Relaxed surfaces of Bi3KCs6F20 (Fmm2)

Miller indices refer to the conventional cell with roughly a = 28.6 Å, b = 9.5 Å, c = 9.9 Å. A slab's termination, or an adsorbate's site, needn't be the most stable one. Unless it was free, the lattice is the bulk crystal's, which may come from another functional.

A (111) slab (6 Bi, 12 Cs, 40 F and 2 K atoms), relaxed in r2SCAN+rVV10 with the first 27 atoms held:
60
Lattice="6.8129 0 0 3.3918 14.6527 0 0 0 31.1748" pbc="T T F"
F 2.492 3.854 12.511
F 6.736 11.302 12.705
F 4.802 4.517 13.08
F 8.603 9.416 13.123
K 6.954 13.894 13.099
Cs 6.909 1.436 13.476
F 3.344 1.731 13.92
F 6.474 8.766 14.154
Bi 3.379 3.745 14.365
F 1.347 3.74 14.678
F 5.196 13.483 14.816
F 8.771 13.48 14.832
F 3.284 5.702 14.931
F 5.211 3.224 15.145
Cs 6.557 6.075 15.158
Cs 7.113 10.926 15.954
F 3.339 10.918 16.121
F 3.082 3.338 16.359
Bi 3.584 13.107 16.391
Cs 3.721 0.597 16.987
F 6.76 0.529 17.14
F 5.913 8.462 17.115
F 8.223 7.612 17.323
F 5.194 12.73 17.966
F 8.784 12.73 17.967
F 6.705 5.719 18.438
Cs 3.166 5.283 18.471
F 1.994 0.165 8.587
F 5.118 0.35 8.588
Cs 7.038 12.49 9.158
F 3.247 12.465 9.661
Bi 3.519 14.651 9.771
Cs 3.468 2.031 10.26
F 5.898 10.12 10.513
F 7.049 2.045 10.587
F 8.204 9.177 10.695
F 5.018 14.226 11.44
F 8.803 14.397 11.441
Cs 3.099 6.878 11.824
F 6.783 7.268 11.934
Bi 6.78 9.294 12.167
F 4.747 9.079 12.425
Cs 3.509 11.741 12.478
Cs 3.431 9.924 18.666
Bi 6.823 7.738 18.855
F 4.778 7.533 19.131
F 6.907 9.793 19.237
F 2.254 2.233 19.264
F 4.921 2.648 19.734
F 1.884 7.694 19.745
F 4.101 0.267 19.772
K 6.93 12.448 19.759
Cs 0.113 0.309 19.959
F 6.521 7.328 20.853
Bi 3.381 1.893 20.952
F 3.48 3.927 21.387
Cs 6.475 4.474 21.49
F 2.634 0.083 21.691
F 1.552 2.333 21.835
F 4.891 1.662 22.288

A (301) slab (12 Bi, 24 Cs, 80 F and 4 K atoms), relaxed in r2SCAN+rVV10 with the first 46 atoms held:
120
Lattice="9.6142 0 0 0 20.319 0 0 0 30.0467" pbc="T T F"
F 7.904 1.086 12.466
F 1.957 6.727 13.062
Cs 2.663 17.147 13.121
Bi 9.555 0.166 13.276
Cs 2.021 3.605 13.33
Cs 6.828 3.605 13.33
Cs 7.47 10.588 13.338
Bi 0.231 13.765 13.33
F 2.516 13.765 13.33
K 5.008 13.765 13.33
F 7.559 13.765 13.33
Cs 7.47 16.942 13.323
Bi 9.555 7.045 13.384
Cs 2.663 10.382 13.54
F 1.957 0.483 13.599
F 7.904 6.125 14.195
F 7.904 19.659 14.183
F 0.61 18.889 14.39
F 9.42 1.593 14.727
F 9.505 8.491 14.854
F 0.22 12.137 14.932
F 9.498 15.302 14.893
F 0.61 5.905 14.962
F 5.027 11.951 15.115
F 5.417 18.183 15.085
F 4.691 8.786 15.154
F 4.698 15.597 15.192
F 4.613 2.176 15.32
F 5.417 5.2 15.656
F 3.097 4.429 15.863
F 3.097 17.964 15.852
F 6.764 3.286 16.448
Cs 7.47 13.706 16.507
Cs 2.021 0.164 16.716
Cs 6.828 0.164 16.716
Cs 2.663 7.147 16.724
K 0.2 10.324 16.716
F 2.752 10.324 16.716
Bi 5.039 10.324 16.716
F 7.323 10.324 16.716
Cs 2.663 13.5 16.709
Bi 4.747 17.044 16.662
Bi 4.747 3.604 16.77
Cs 7.47 6.941 16.926
F 6.764 17.361 16.985
F 3.097 2.683 17.581
F 3.679 10.854 8.349
F 4.619 5.287 8.726
F 4.901 18.94 8.709
F 4.59 2.029 8.806
F 0.274 14.814 8.769
F 4.825 8.663 8.926
F 4.959 15.213 8.935
F 5.364 12.273 9.461
Cs 2.482 13.528 9.658
K 0.226 16.966 9.816
Cs 6.93 0.238 9.925
Cs 6.882 6.983 10.033
Bi 4.745 10.413 10.024
Cs 7.629 13.881 9.978
Bi 5.023 17.126 9.968
Bi 4.577 3.695 10.059
F 6.766 10.134 10.106
F 6.664 3.644 10.173
F 2.506 3.795 10.21
Cs 2.553 7.212 10.236
F 2.809 17.316 10.183
F 7.235 17.344 10.154
Cs 2.859 0.059 10.38
F 2.786 10.315 10.644
F 4.826 8.913 11.466
F 4.995 18.67 11.531
F 4.546 2.298 11.635
F 4.665 5.147 11.568
F 0.001 12.263 11.732
F 9.58 19.109 11.75
F 0.608 1.408 11.757
F 4.88 11.505 11.816
F 5.068 15.85 11.762
F 9.41 5.625 11.926
F 0.208 15.505 11.926
F 0.616 8.604 12.219
F 7.898 7.886 12.499
F 3.091 16.202 17.547
F 5.423 15.485 17.828
F 5.016 8.584 18.121
F 4.603 18.464 18.12
F 0.073 12.583 18.231
F 5.415 2.362 18.29
F 4.773 4.98 18.297
F 0.261 8.239 18.285
F 4.808 11.826 18.314
F 9.353 1.472 18.411
F 0.188 5.419 18.515
F 9.472 18.941 18.479
F 0.019 15.176 18.58
F 7.593 13.773 19.403
Cs 7.666 3.71 19.667
Cs 7.36 16.876 19.81
F 7.313 20.293 19.836
F 1.857 0.126 19.874
F 2.428 6.744 19.892
F 7.616 6.773 19.863
F 1.959 13.954 19.941
Bi 9.384 0.075 19.987
Bi 9.552 13.676 20.022
Cs 2.075 17.106 20.013
Cs 2.123 3.531 20.122
Bi 0.216 6.963 20.079
Cs 2.822 10.208 20.069
K 5.033 7.122 20.23
Cs 7.289 10.56 20.389
F 0.557 11.815 20.585
F 0.152 8.876 21.111
F 0.018 15.425 21.12
F 9.397 1.741 21.241
F 0.094 5.149 21.338
F 5.081 9.274 21.277
F 9.427 18.801 21.321
F 8.486 13.235 21.697

A (311) slab (6 Bi, 12 Cs, 40 F and 2 K atoms), relaxed in r2SCAN+rVV10 with the first 26 atoms held:
60
Lattice="6.8129 0 0 3.3626 17.5365 0 0 0 26.2746" pbc="T T F"
F 5.124 5.854 10.878
F 6.617 1.731 11.149
Cs 6.821 8.285 11.136
F 5.275 11.062 11.079
F 8.498 11.062 11.078
Cs 3.604 13.765 11.124
F 3.256 7.757 11.204
F 6.643 13.644 11.24
Cs 3.078 1.991 11.5
F 2.995 4.862 11.587
F 9.778 16.54 11.577
K 3.475 10.008 12.548
Cs 6.821 11.898 13.727
F 9.217 14.501 13.746
F 5.291 8.97 13.996
F 8.53 8.979 13.983
F 4.744 2.597 14.085
Cs 3.634 6.182 14.07
F 2.433 3.462 14.214
F 6.673 6.111 14.221
F 3.256 12.003 14.249
Cs 6.499 0.006 14.268
F 3.225 0.422 14.402
F 4.714 14.9 14.524
Bi 6.918 8.036 15.298
Bi 3.291 13.7 15.422
F 5.885 0.992 8.205
F 4.742 6.482 8.517
Cs 3.511 10.393 8.466
Cs 6.823 15.58 8.48
F 5.234 12.951 8.645
Cs 6.486 3.944 8.697
F 2.499 7.566 8.739
F 6.591 10.046 8.722
F 8.553 13.017 8.707
F 3.216 15.959 8.792
F 3.249 4.316 8.962
F 1.363 1.389 9.063
Bi 6.876 11.998 9.753
Bi 6.731 0.138 9.868
Bi 3.31 6.103 9.934
F 1.273 5.874 10.089
F 4.688 0.042 10.15
F 5.117 16.92 10.453
Bi 3.346 2.124 15.544
F 1.303 1.831 15.743
F 8.076 13.496 15.711
F 5.137 12.923 15.919
Cs 6.772 4.201 16.133
F 5.22 1.764 16.37
Cs 3.662 9.899 16.441
F 6.667 9.894 16.442
F 1.787 7.072 16.604
F 5.25 7.114 16.634
F 3.1 15.389 16.558
F 3.429 3.888 16.686
Cs 6.54 15.676 16.668
F 3.054 12.66 17.175
F 3.049 1.015 17.266
K 3.503 6.041 17.965
